Relaxed structures: P63/mmc GaS(0001) on Fm-3m GeTe(100)

5 cells of GaS(0001) on 3 of GeTe(100), with [1-100] along [001]; the film is strained by −0.3% and −4.1% in the plane and +1.5% along its normal. The learned potential PET-MAD placed the film on the substrate, for up to three pairs of terminations. DFT then relaxed up to 6 Å on each side of the interface, with the rest of the substrate held and the rest of the film rigid, and the same atoms of each slab alone.

The interface (30 Ga, 24 Ge, 30 S and 24 Te atoms), relaxed in r2SCAN+rVV10:
108
Lattice="4.2036 4.2036 0 -8.4071 4.2036 0 0 0 57.6" pbc="T T F"
Te -4.203 4.084 6.513
Te 0.001 4.084 6.513
Te -4.203 8.287 6.513
Ge -2.101 2.268 6.685
Ge 2.103 2.268 6.685
Ge -2.101 6.472 6.685
Ge -0.004 0.091 9.348
Ge -4.208 4.295 9.348
Ge -0.004 4.295 9.348
Te -2.101 2.001 9.467
Te -6.305 6.205 9.467
Te -2.101 6.205 9.467
Te 0 0 12.49
Ge -2.102 2.102 12.49
Ge 2.102 2.102 12.49
Te -4.204 4.204 12.49
Te 0 4.204 12.49
Ge -2.102 6.305 12.49
Ge 0 0 15.462
Te -2.102 2.102 15.462
Te 2.102 2.102 15.462
Ge -4.204 4.204 15.462
Ge 0 4.204 15.462
Te -2.102 6.305 15.462
Te 0 0 18.434
Ge -2.102 2.102 18.434
Ge 2.102 2.102 18.434
Te -4.204 4.204 18.434
Te 0 4.204 18.434
Ge -2.102 6.305 18.434
Ge 0 0 21.407
Te -2.102 2.102 21.407
Te 2.102 2.102 21.407
Ge -4.204 4.204 21.407
Ge 0 4.204 21.407
Te -2.102 6.305 21.407
Te -4.231 4.164 24.462
Te -0.021 4.172 24.457
Te -4.229 8.371 24.459
Ge -2.11 2.237 24.556
Ge 2.089 2.239 24.552
Ge -2.116 6.435 24.551
Ge 0.011 0.204 27.238
Ge -4.197 4.397 27.236
Ge 0.018 4.405 27.236
Te -2.127 2.073 27.377
Te 2.064 2.069 27.372
Te -2.144 6.259 27.37
S 0.214 1.507 30.754
S -5.654 3.211 30.78
S -2.306 4.035 30.756
S 1.047 4.865 30.757
S -4.814 6.557 30.77
Ga -1.732 2.087 31.865
Ga 1.638 2.924 31.868
Ga -4.235 4.622 31.892
Ga -0.891 5.454 31.875
Ga -3.403 7.981 31.883
Ga -1.736 2.083 34.304
Ga 1.627 2.923 34.305
Ga -4.255 4.607 34.315
Ga -0.894 5.446 34.307
Ga -3.416 7.971 34.311
S 0.207 1.504 35.417
S -5.678 3.185 35.417
S -2.315 4.026 35.417
S 1.048 4.867 35.417
S -4.837 6.548 35.417
S -1.732 2.1 38.608
S 1.63 2.94 38.608
S -4.255 4.622 38.608
S -0.892 5.463 38.608
S -3.414 7.985 38.608
Ga 0.21 1.517 39.72
Ga -5.675 3.199 39.72
Ga -2.313 4.039 39.72
Ga 1.05 4.88 39.72
Ga -4.835 6.561 39.72
Ga 0.231 1.487 42.157
Ga -5.654 3.168 42.157
Ga -2.291 4.009 42.157
Ga 1.072 4.85 42.157
Ga -4.813 6.531 42.157
S -1.709 2.067 43.266
S 1.654 2.908 43.266
S -4.231 4.589 43.266
S -0.868 5.43 43.266
S -3.39 7.952 43.266
S 0.212 1.497 46.463
S -5.673 3.178 46.463
S -2.31 4.019 46.463
S 1.053 4.86 46.463
S -4.832 6.541 46.463
Ga -1.73 2.075 47.57
Ga 1.633 2.916 47.57
Ga -4.252 4.597 47.57
Ga -0.889 5.438 47.57
Ga -3.411 7.96 47.57
Ga -1.736 2.075 50.01
Ga 1.627 2.916 50.01
Ga -4.258 4.597 50.01
Ga -0.896 5.438 50.01
Ga -3.418 7.96 50.01
S 0.206 1.497 51.122
S -5.678 3.178 51.122
S -2.316 4.019 51.122
S 1.047 4.86 51.122
S -4.838 6.541 51.122

The strained slab of P63/mmc GaS(0001) alone (30 Ga and 30 S atoms), relaxed in r2SCAN+rVV10:
60
Lattice="4.2036 4.2036 0 -8.4071 4.2036 0 0 0 33.6" pbc="T T F"
S 0.176 1.476 6.617
S -5.707 3.157 6.618
S -2.342 3.997 6.621
S 1.02 4.837 6.62
S -4.865 6.518 6.618
Ga -1.762 2.051 7.734
Ga 1.599 2.892 7.731
Ga -4.287 4.574 7.733
Ga -0.923 5.416 7.732
Ga -3.446 7.939 7.732
Ga -1.757 2.051 10.171
Ga 1.605 2.892 10.17
Ga -4.28 4.574 10.17
Ga -0.917 5.415 10.171
Ga -3.44 7.938 10.17
S 0.185 1.474 11.277
S -5.7 3.156 11.277
S -2.337 3.996 11.277
S 1.026 4.837 11.277
S -4.859 6.519 11.277
S -1.754 2.07 14.469
S 1.608 2.911 14.469
S -4.277 4.592 14.469
S -0.914 5.433 14.469
S -3.436 7.955 14.469
Ga 0.187 1.488 15.581
Ga -5.698 3.169 15.581
Ga -2.335 4.01 15.581
Ga 1.028 4.851 15.581
Ga -4.857 6.532 15.581
Ga 0.209 1.457 18.018
Ga -5.676 3.139 18.018
Ga -2.313 3.979 18.018
Ga 1.05 4.82 18.018
Ga -4.835 6.502 18.018
S -1.731 2.038 19.127
S 1.632 2.878 19.127
S -4.253 4.56 19.127
S -0.89 5.4 19.127
S -3.413 7.923 19.127
S 0.19 1.467 22.323
S -5.695 3.149 22.323
S -2.332 3.989 22.323
S 1.031 4.83 22.323
S -4.854 6.511 22.323
Ga -1.752 2.045 23.43
Ga 1.611 2.886 23.43
Ga -4.274 4.568 23.43
Ga -0.911 5.408 23.43
Ga -3.434 7.93 23.43
Ga -1.758 2.045 25.87
Ga 1.605 2.886 25.87
Ga -4.281 4.567 25.87
Ga -0.918 5.408 25.87
Ga -3.44 7.93 25.87
S 0.184 1.467 26.983
S -5.701 3.149 26.983
S -2.338 3.99 26.983
S 1.025 4.83 26.983
S -4.86 6.512 26.983
